Relaxed structures: Sc4CSeS2

The Se and S atoms of Sc4CSeS2 were arranged in different patterns on the sites that they share. All patterns used one cell of 16 atoms with 6 of these sites, and the atoms and the lattice relaxed.

Sc4CSeS2 (Fmmm), relaxed in r2SCAN:
{"group": "Fmmm", "cell": {"a": 7.314, "b": 7.318, "c": 10.324}, "sites": [["C", "4a", 0, 0, 0], ["S", "8f", 0.25, 0.25, 0.25], ["Sc", "8e", 0.25, 0.25, 0], ["Sc", "8i", 0, 0, 0.2135], ["Se", "4b", 0, 0, 0.5]]}

Sc4CSeS2 (Fmmm), relaxed in PBEsol:
{"group": "Fmmm", "cell": {"a": 7.23, "b": 7.234, "c": 10.196}, "sites": [["C", "4a", 0, 0, 0], ["S", "8f", 0.25, 0.25, 0.25], ["Sc", "8e", 0.25, 0.25, 0], ["Sc", "8i", 0, 0, 0.2161], ["Se", "4b", 0, 0, 0.5]]}

Sc4CSeS2 (Fmmm), relaxed in r2SCAN+D3(BJ)-ATM:
{"group": "Fmmm", "cell": {"a": 7.284, "b": 7.288, "c": 10.275}, "sites": [["C", "4a", 0, 0, 0], ["S", "8f", 0.25, 0.25, 0.25], ["Sc", "8e", 0.25, 0.25, 0], ["Sc", "8i", 0, 0, 0.2143], ["Se", "4b", 0, 0, 0.5]]}

Sc4CSeS2 (F222), relaxed in r2SCAN:
{"group": "F222", "cell": {"a": 7.288, "b": 7.293, "c": 10.462}, "sites": [["C", "4a", 0, 0, 0], ["S", "4b", 0, 0, 0.5], ["S", "4d", 0.25, 0.25, 0.75], ["Sc", "8g", 0, 0, 0.2114], ["Sc", "8h", 0.25, 0.25, 0.5053], ["Se", "4c", 0.25, 0.25, 0.25]]}

Sc4CSeS2 (F222), relaxed in PBEsol:
{"group": "F222", "cell": {"a": 7.207, "b": 7.214, "c": 10.313}, "sites": [["C", "4a", 0, 0, 0], ["S", "4b", 0, 0, 0.5], ["S", "4d", 0.25, 0.25, 0.75], ["Sc", "8g", 0, 0, 0.2147], ["Sc", "8h", 0.25, 0.25, 0.5054], ["Se", "4c", 0.25, 0.25, 0.25]]}

Sc4CSeS2 (F222), relaxed in r2SCAN+D3(BJ)-ATM:
{"group": "F222", "cell": {"a": 7.26, "b": 7.265, "c": 10.404}, "sites": [["C", "4a", 0, 0, 0], ["S", "4b", 0, 0, 0.5], ["S", "4d", 0.25, 0.25, 0.75], ["Sc", "8g", 0, 0, 0.2125], ["Sc", "8h", 0.25, 0.25, 0.5052], ["Se", "4c", 0.25, 0.25, 0.25]]}

Sc4CSeS2 (Cccm), relaxed in PBEsol:
{"group": "Cccm", "cell": {"a": 7.217, "b": 10.311, "c": 7.193}, "sites": [["C", "4e", 0.25, 0.25, 0], ["S", "4b", 0, 0.5, 0.25], ["S", "4f", 0.25, 0.25, 0.5], ["Sc", "8h", 0, 0.254, 0.25], ["Sc", "8l", 0.2398, 0.4652, 0], ["Se", "4a", 0, 0, 0.25]]}

Sc4CSeS2 (Cccm), relaxed in r2SCAN+D3(BJ)-ATM:
{"group": "Cccm", "cell": {"a": 7.266, "b": 10.402, "c": 7.248}, "sites": [["C", "4e", 0.25, 0.25, 0], ["S", "4b", 0, 0.5, 0.25], ["S", "4f", 0.25, 0.25, 0.5], ["Sc", "8h", 0, 0.2539, 0.25], ["Sc", "8l", 0.2404, 0.4629, 0], ["Se", "4a", 0, 0, 0.25]]}

Sc4CSeS2 (Cmme), relaxed in PBEsol:
{"group": "Cmme", "cell": {"a": 7.196, "b": 10.322, "c": 7.213}, "sites": [["C", "4g", 0, 0.25, 0.7456], ["S", "4b", 0.25, 0, 0.5], ["S", "4g", 0, 0.25, 0.2493], ["Sc", "4e", 0.25, 0.25, 0], ["Sc", "4f", 0.25, 0.25, 0.5], ["Sc", "8m", 0, 0.035, 0.7377], ["Se", "4a", 0.25, 0, 0]]}

Sc4CSeS2 (Cmme), relaxed in r2SCAN+D3(BJ)-ATM:
{"group": "Cmme", "cell": {"a": 7.25, "b": 10.413, "c": 7.262}, "sites": [["C", "4g", 0, 0.25, 0.7454], ["S", "4b", 0.25, 0, 0.5], ["S", "4g", 0, 0.25, 0.2494], ["Sc", "4e", 0.25, 0.25, 0], ["Sc", "4f", 0.25, 0.25, 0.5], ["Sc", "8m", 0, 0.0373, 0.7382], ["Se", "4a", 0.25, 0, 0]]}
